Relaxed structures: I4/mmm VNi3(112) on Pm-3m YAg(111)

2 cells of VNi3(112) on 2 of YAg(111), with [1-10] along [10-1]; the film is strained by +3.6% and +2.2% in the plane and −1.6% along its normal. The learned potential PET-MAD placed the film on the substrate, for up to three pairs of terminations. DFT then relaxed up to 6 Å on each side of the interface, with the rest of the substrate held and the rest of the film rigid, and the same atoms of each slab alone.

The interface (12 Ag, 36 Ni, 12 V and 12 Y atoms), relaxed in r2SCAN+rVV10:
72
Lattice="5.1053 0 0 0 8.8427 0 0 0 36" pbc="T T F"
Y 5.094 0.003 6.535
Y 2.541 4.424 6.535
Ag 5.095 2.949 7.564
Ag 2.542 7.371 7.564
Y 2.546 1.473 8.519
Y 5.099 5.894 8.519
Ag 5.099 0.002 9.506
Ag 2.546 4.423 9.506
Y 0.001 2.947 10.6
Y 2.553 7.369 10.6
Ag 2.553 1.474 11.658
Ag 0 5.895 11.658
Y 0 0 12.7
Y 2.553 4.421 12.7
Ag -0.001 2.943 13.742
Ag 2.552 7.342 13.702
Y 2.552 1.475 14.682
Y 5.105 5.909 14.679
Ag 2.551 4.419 15.854
Ag 5.104 0.082 16.037
Y 2.551 7.365 17.022
Y 5.103 3.04 17.208
Ag 2.55 1.53 17.509
Ag 5.103 6.008 17.538
Ni 5.103 0.134 19.378
Ni 1.269 2.365 19.615
Ni 3.829 2.365 19.615
V 2.549 4.528 19.555
Ni 5.102 4.536 19.63
Ni 1.299 6.792 19.595
Ni 3.8 6.792 19.595
V 2.548 0.13 19.742
Ni 2.549 3.126 21.548
V 5.101 3.142 21.534
Ni 1.294 5.322 21.549
Ni 3.803 5.322 21.549
V 5.102 7.584 21.466
Ni 1.257 0.899 21.563
Ni 3.841 0.898 21.562
Ni 2.55 7.511 21.579
Ni 1.271 3.876 23.542
Ni 3.826 3.876 23.542
Ni 5.101 6.091 23.528
Ni 1.263 8.293 23.537
Ni 3.835 8.293 23.537
V 2.549 1.658 23.565
Ni 5.101 1.669 23.559
V 2.548 6.075 23.574
Ni 2.549 0.219 25.521
V 5.1 0.228 25.5
Ni 1.277 2.436 25.529
Ni 3.821 2.435 25.53
Ni 2.549 4.641 25.521
V 5.1 4.649 25.5
Ni 1.277 6.857 25.529
Ni 3.821 6.856 25.53
Ni 1.258 0.991 27.492
Ni 3.837 0.992 27.493
Ni 5.101 3.209 27.515
Ni 1.258 5.412 27.492
Ni 3.837 5.413 27.493
Ni 5.101 7.63 27.515
V 2.547 3.183 27.564
V 2.547 7.604 27.564
V 5.1 1.774 29.371
V 5.1 6.195 29.371
Ni 2.549 1.754 29.478
Ni 1.292 3.944 29.458
Ni 3.805 3.945 29.459
Ni 2.549 6.176 29.478
Ni 1.292 8.366 29.458
Ni 3.805 8.366 29.459

The strained slab of I4/mmm VNi3(112) alone (36 Ni and 12 V atoms), relaxed in r2SCAN+rVV10:
48
Lattice="5.1053 0 0 0 8.8427 0 0 0 23.04" pbc="T T F"
Ni 5.101 0.148 6.548
Ni 5.1 4.569 6.548
Ni 1.224 2.403 6.588
Ni 3.873 2.403 6.589
Ni 1.224 6.825 6.588
Ni 3.872 6.824 6.589
V 2.548 0.156 6.683
V 2.548 4.577 6.683
Ni 2.548 3.127 8.523
V 5.1 3.171 8.472
Ni 2.548 7.548 8.523
V 5.101 7.593 8.472
Ni 1.272 0.921 8.552
Ni 3.824 0.921 8.552
Ni 1.272 5.342 8.552
Ni 3.824 5.342 8.552
Ni 5.1 1.696 10.535
Ni 1.264 3.892 10.523
Ni 3.83 3.892 10.523
Ni 5.1 6.118 10.535
Ni 1.264 8.313 10.523
Ni 3.83 8.313 10.523
V 2.547 1.68 10.554
V 2.547 6.101 10.554
Ni 2.547 0.255 12.504
V 5.098 0.263 12.483
Ni 1.275 2.471 12.513
Ni 3.819 2.47 12.514
Ni 2.547 4.676 12.504
V 5.098 4.684 12.483
Ni 1.275 6.892 12.513
Ni 3.819 6.892 12.514
Ni 1.257 1.026 14.476
Ni 3.836 1.027 14.477
V 2.545 3.218 14.548
Ni 5.099 3.244 14.499
Ni 1.257 5.448 14.476
Ni 3.836 5.449 14.477
V 2.545 7.64 14.548
Ni 5.099 7.666 14.499
V 5.099 1.809 16.355
Ni 1.29 3.98 16.442
Ni 3.803 3.98 16.443
V 5.099 6.23 16.355
Ni 1.29 8.401 16.442
Ni 3.803 8.402 16.443
Ni 2.547 1.79 16.461
Ni 2.547 6.211 16.461

The interface (12 Ag, 36 Ni, 12 V and 12 Y atoms), relaxed in r2SCAN+rVV10:
72
Lattice="5.1053 0 0 0 8.8427 0 0 0 35.84" pbc="T T F"
Ag 0.001 2.954 6.546
Ag 2.553 7.375 6.546
Y 2.552 1.475 7.264
Y 5.105 5.897 7.264
Ag 5.102 0 8.306
Ag 2.549 4.421 8.306
Y 5.103 2.948 9.391
Y 2.55 7.37 9.391
Ag 2.548 1.476 10.332
Ag 5.101 5.897 10.332
Y 0 0 11.426
Y 2.553 4.421 11.426
Ag 0 2.948 12.469
Ag 2.553 7.369 12.469
Y 2.563 1.486 13.588
Y 5.102 5.906 13.591
Ag 5.098 0.023 14.35
Ag 2.568 4.443 14.35
Y 0.071 2.964 15.62
Y 2.502 7.39 15.615
Ag 2.461 1.497 16.895
Ag 0.127 5.917 16.896
Y 4.954 0.019 17.339
Y 2.734 4.446 17.337
Ni 2.52 0.018 19.235
Ni 3.843 2.243 19.236
Ni 0.087 4.438 19.233
Ni 3.87 6.663 19.24
V 1.302 2.23 19.356
V 1.305 6.653 19.356
Ni 5.099 0.076 19.673
Ni 2.619 4.496 19.672
Ni 0.009 2.997 21.295
Ni 2.603 7.419 21.296
Ni 1.364 0.798 21.398
V 3.749 0.856 21.35
Ni 2.548 2.958 21.394
Ni 1.249 5.219 21.397
V 3.968 5.278 21.351
Ni 0.064 7.379 21.394
Ni 0.02 1.557 23.334
Ni 3.851 3.77 23.342
Ni 2.593 5.978 23.334
Ni 3.868 8.191 23.342
Ni 2.579 1.558 23.386
V 1.28 3.753 23.372
Ni 0.035 5.979 23.386
V 1.333 8.174 23.373
Ni 0.035 0.119 25.344
Ni 2.579 0.119 25.345
Ni 1.307 2.325 25.335
V 3.858 2.333 25.314
Ni 0.035 4.541 25.344
Ni 2.579 4.54 25.345
Ni 1.307 6.746 25.335
V 3.858 6.754 25.314
Ni 3.858 0.893 27.329
Ni 0.016 3.096 27.307
Ni 2.595 3.097 27.307
Ni 3.858 5.314 27.329
Ni 0.016 7.517 27.307
Ni 2.595 7.518 27.307
V 1.305 0.867 27.378
V 1.305 5.288 27.378
V 3.858 3.878 29.186
V 3.858 8.3 29.186
Ni 0.05 1.628 29.273
Ni 2.563 1.629 29.274
Ni 1.307 3.859 29.292
Ni 0.05 6.049 29.273
Ni 2.563 6.05 29.274
Ni 1.307 8.281 29.292
